Relaxed structures: Pd7Cu2

In Pd7Cu2, a fraction x of the Cu atoms was replaced by Au. Every composition used one cell of 9 atoms with 2 of these sites, and the atoms and the lattice relaxed.

Pd7Cu2 (C2/m), relaxed in optPBE-vdW (VASP):
{"group": "C2/m", "cell": {"a": 11.731, "b": 3.897, "c": 6.147, "beta": 108.42}, "sites": [["Cu", "4i", 0.1684, 0.5, 0], ["Pd", "2a", 0, 0, 0], ["Pd", "4i", 0.0546, 0.5, 0.3266], ["Pd", "4i", 0.1143, 0, 0.6743], ["Pd", "4i", 0.2225, 0, 0.3235]]}

Pd7Cu2 (C2/m), relaxed in r2SCAN+SOC (our DFT code):
{"group": "C2/m", "cell": {"a": 11.555, "b": 3.852, "c": 6.059, "beta": 108.45}, "sites": [["Cu", "4i", 0.1688, 0.5, 0.9998], ["Pd", "2a", 0, 0, 0], ["Pd", "4i", 0.0546, 0.5, 0.3259], ["Pd", "4i", 0.1146, 0, 0.6753], ["Pd", "4i", 0.2223, 0, 0.3225]]}

Pd7Cu2 (C2/m), relaxed in HSE06 (our DFT code):
{"group": "C2/m", "cell": {"a": 11.714, "b": 3.765, "c": 6.165, "beta": 108.29}, "sites": [["Cu", "4i", 0.1689, 0.5, 0.9997], ["Pd", "2a", 0, 0, 0], ["Pd", "4i", 0.0541, 0.5, 0.3236], ["Pd", "4i", 0.1142, 0, 0.672], ["Pd", "4i", 0.2232, 0, 0.3238]]}

Pd7Cu2 (C2/m), relaxed in AM05 (SIESTA):
{"group": "C2/m", "cell": {"a": 11.475, "b": 3.819, "c": 5.981, "beta": 108.59}, "sites": [["Cu", "4i", 0.1687, 0.5, 0.0003], ["Pd", "2a", 0, 0, 0], ["Pd", "4i", 0.0547, 0.5, 0.3275], ["Pd", "4i", 0.114, 0, 0.674], ["Pd", "4i", 0.2224, 0, 0.3247]]}

Pd7CuAu (Cm), relaxed in PBEsol (our DFT code):
{"group": "Cm", "cell": {"a": 11.575, "b": 3.854, "c": 6.159, "beta": 108.23}, "sites": [["Au", "2a", 0.3291, 0, 0.0005], ["Cu", "2a", 0.1656, 0.5, 0.0002], ["Pd", "2a", 0.0049, 0, 0.9991], ["Pd", "2a", 0.0566, 0.5, 0.3281], ["Pd", "2a", 0.1104, 0, 0.6659], ["Pd", "2a", 0.2213, 0, 0.3333], ["Pd", "2a", 0.2766, 0.5, 0.6676], ["Pd", "2a", 0.3884, 0.5, 0.3354], ["Pd", "2a", 0.4471, 0, 0.6699]]}

Pd7CuAu (Cm), relaxed in optPBE-vdW (VASP):
{"group": "Cm", "cell": {"a": 11.816, "b": 3.924, "c": 6.313, "beta": 108.12}, "sites": [["Au", "2a", 0.329, 0, 0.0005], ["Cu", "2a", 0.1653, 0.5, 0.0002], ["Pd", "2a", 0.0051, 0, 0.999], ["Pd", "2a", 0.0566, 0.5, 0.328], ["Pd", "2a", 0.1105, 0, 0.6658], ["Pd", "2a", 0.2214, 0, 0.3332], ["Pd", "2a", 0.2765, 0.5, 0.6674], ["Pd", "2a", 0.3884, 0.5, 0.3359], ["Pd", "2a", 0.4472, 0, 0.67]]}

Pd7CuAu (Cm), relaxed in r2SCAN+SOC (our DFT code):
{"group": "Cm", "cell": {"a": 11.646, "b": 3.879, "c": 6.22, "beta": 108.15}, "sites": [["Au", "2a", 0.3287, 0, 0.0009], ["Cu", "2a", 0.1659, 0.5, 0], ["Pd", "2a", 0.0051, 0, 0.9987], ["Pd", "2a", 0.0565, 0.5, 0.3268], ["Pd", "2a", 0.1107, 0, 0.6666], ["Pd", "2a", 0.2211, 0, 0.3328], ["Pd", "2a", 0.2766, 0.5, 0.6689], ["Pd", "2a", 0.3882, 0.5, 0.3349], ["Pd", "2a", 0.4472, 0, 0.6705]]}

Pd7CuAu (Cm), relaxed in HSE06 (our DFT code):
{"group": "Cm", "cell": {"a": 11.834, "b": 3.774, "c": 6.333, "beta": 108.09}, "sites": [["Au", "2a", 0.3287, 0, 0.0015], ["Cu", "2a", 0.1659, 0.5, 0.9995], ["Pd", "2a", 0.0042, 0, 0.9984], ["Pd", "2a", 0.0559, 0.5, 0.3237], ["Pd", "2a", 0.1114, 0, 0.6648], ["Pd", "2a", 0.222, 0, 0.3313], ["Pd", "2a", 0.2756, 0.5, 0.6672], ["Pd", "2a", 0.3887, 0.5, 0.3395], ["Pd", "2a", 0.4477, 0, 0.6742]]}

Pd7CuAu (Cm), relaxed in AM05 (SIESTA):
{"group": "Cm", "cell": {"a": 11.542, "b": 3.845, "c": 6.155, "beta": 108.2}, "sites": [["Au", "2a", 0.3292, 0, 0], ["Cu", "2a", 0.1649, 0.5, 0.0004], ["Pd", "2a", 0.0053, 0, 0.9996], ["Pd", "2a", 0.0569, 0.5, 0.3298], ["Pd", "2a", 0.11, 0, 0.6655], ["Pd", "2a", 0.2214, 0, 0.3345], ["Pd", "2a", 0.2768, 0.5, 0.6664], ["Pd", "2a", 0.3885, 0.5, 0.3354], ["Pd", "2a", 0.447, 0, 0.6684]]}

Pd7Au2 (C2/m), relaxed in PBEsol (our DFT code):
{"group": "C2/m", "cell": {"a": 11.773, "b": 3.925, "c": 6.191, "beta": 108.5}, "sites": [["Au", "4i", 0.1653, 0.5, 0.9999], ["Pd", "2a", 0, 0, 0], ["Pd", "4i", 0.0559, 0.5, 0.3357], ["Pd", "4i", 0.1096, 0, 0.6615], ["Pd", "4i", 0.2222, 0, 0.3376]]}

Pd7Au2 (C2/m), relaxed in optPBE-vdW (VASP):
{"group": "C2/m", "cell": {"a": 12.019, "b": 4.005, "c": 6.337, "beta": 108.41}, "sites": [["Au", "4i", 0.1651, 0.5, 0.9999], ["Pd", "2a", 0, 0, 0], ["Pd", "4i", 0.056, 0.5, 0.3359], ["Pd", "4i", 0.1096, 0, 0.6611], ["Pd", "4i", 0.2223, 0, 0.3379]]}
